Relaxed structures from a DFT study of one Pt atom on free-standing graphene with a divacancy

They can include metastable forms and reference structures, such as a clean host or a free molecule. Learned potentials proposed many of the starting structures, and made any amorphous part.

A slab (C70Pt), relaxed in r2SCAN+rVV10:
71
Lattice="14.7285 0 0 -7.3642 12.7552 0 0 0 14" pbc="T T F"
C 4.297 6.02 6.433
C 3.063 6.733 6.433
C 4.317 4.616 6.503
C 1.837 6.048 6.503
C 6.762 6.004 6.523
C 5.524 6.706 6.46
C 3.043 8.138 6.46
C 5.499 8.106 6.528
C 4.268 8.817 6.528
C 1.816 8.859 6.523
C 3.093 3.94 6.612
C 5.544 3.896 6.556
C 8.006 3.881 6.645
C 6.775 4.591 6.554
C 1.863 4.65 6.612
C 7.988 6.707 6.612
C 0.6 6.751 6.557
C 0.586 8.164 6.554
C -0.645 8.875 6.645
C 1.812 10.273 6.612
C 6.75 0.357 6.736
C 6.774 1.771 6.695
C 5.548 2.484 6.66
C 8.011 2.466 6.698
C 9.234 4.584 6.691
C -3.068 6.025 6.736
C -0.626 6.048 6.661
C 9.218 6.002 6.671
C 10.43 6.73 6.722
C -1.856 6.753 6.695
C 7.97 8.116 6.699
C -1.872 8.172 6.698
C 6.722 8.787 6.691
C 4.246 10.216 6.69
C -0.649 10.29 6.691
C 0.587 10.986 6.671
C 3.041 10.962 6.699
C 0.611 12.399 6.722
C 9.217 0.338 6.77
C 4.321 1.796 6.772
C 9.24 1.753 6.78
C 3.116 2.543 6.79
C 10.466 3.876 6.788
C 0.642 3.972 6.79
C -0.607 4.641 6.772
C 11.68 4.603 6.795
C -4.319 8.152 6.77
C -3.104 8.88 6.78
C 9.177 8.854 6.82
C -1.879 11.003 6.788
C -1.856 12.419 6.795
C 3.077 12.375 6.819
C 4.285 0.381 6.873
C 10.485 2.449 6.854
C -1.815 3.903 6.873
C 6.687 10.152 6.942
C -3.124 10.307 6.853
C 5.446 10.868 6.942
C 11.688 0.292 7.017
C 11.718 1.737 7.015
C -5.593 10.269 7.017
C -4.357 11.018 7.015
C 1.918 1.891 7.051
C 12.953 2.486 7.062
C 0.676 2.607 7.051
C -4.326 12.462 7.062
C 7.868 10.879 7.207
C 5.485 12.255 7.207
C 1.878 0.497 7.281
C -0.511 1.876 7.282
Pt 7.358 12.748 7.567

A slab (C70Pt), relaxed in r2SCAN+rVV10:
71
Lattice="14.7285 0 0 -7.3642 12.7552 0 0 0 14" pbc="T T F"
C 4.298 6.022 6.436
C 3.064 6.734 6.436
C 5.545 3.896 6.541
C 4.318 4.617 6.485
C 1.837 6.049 6.485
C 6.762 6.004 6.539
C 5.524 6.707 6.482
C 0.6 6.751 6.541
C 3.044 8.139 6.482
C 1.817 8.859 6.539
C 5.549 2.483 6.636
C 3.093 3.939 6.573
C 8.006 3.88 6.643
C 1.863 4.65 6.573
C 6.775 4.591 6.554
C -0.626 6.048 6.636
C 7.988 6.707 6.633
C 5.499 8.106 6.568
C 0.586 8.164 6.554
C 4.268 8.816 6.568
C -0.645 8.875 6.643
C 1.812 10.272 6.633
C 6.75 0.357 6.725
C 4.321 1.795 6.735
C 6.774 1.77 6.681
C 3.116 2.541 6.741
C 8.011 2.466 6.692
C 0.64 3.97 6.741
C -0.608 4.641 6.735
C 9.234 4.584 6.691
C -3.068 6.025 6.725
C 9.218 6.002 6.679
C 10.429 6.73 6.724
C -1.856 6.753 6.681
C 7.97 8.115 6.73
C -1.872 8.172 6.691
C 6.721 8.786 6.735
C 4.246 10.215 6.736
C -0.649 10.29 6.691
C 0.587 10.985 6.679
C 3.041 10.961 6.731
C 0.612 12.399 6.724
C 9.217 0.337 6.777
C 4.285 0.381 6.843
C 9.24 1.753 6.779
C 10.485 2.449 6.848
C -1.815 3.902 6.843
C 10.466 3.876 6.779
C 11.68 4.603 6.778
C -4.319 8.153 6.777
C -3.104 8.88 6.779
C 9.177 8.853 6.84
C -3.124 10.306 6.848
C -1.879 11.003 6.779
C -1.856 12.418 6.778
C 3.077 12.375 6.841
C 11.687 0.293 7.034
C 11.718 1.737 7.01
C 1.916 1.889 6.996
C 12.954 2.486 7.036
C 0.675 2.605 6.996
C 6.686 10.15 6.99
C -5.592 10.269 7.033
C 5.445 10.867 6.991
C -4.357 11.018 7.009
C -4.326 12.463 7.036
C 1.877 0.499 7.242
C -0.509 1.876 7.242
C 7.87 10.879 7.238
C 5.484 12.257 7.239
Pt 14.727 0 7.564
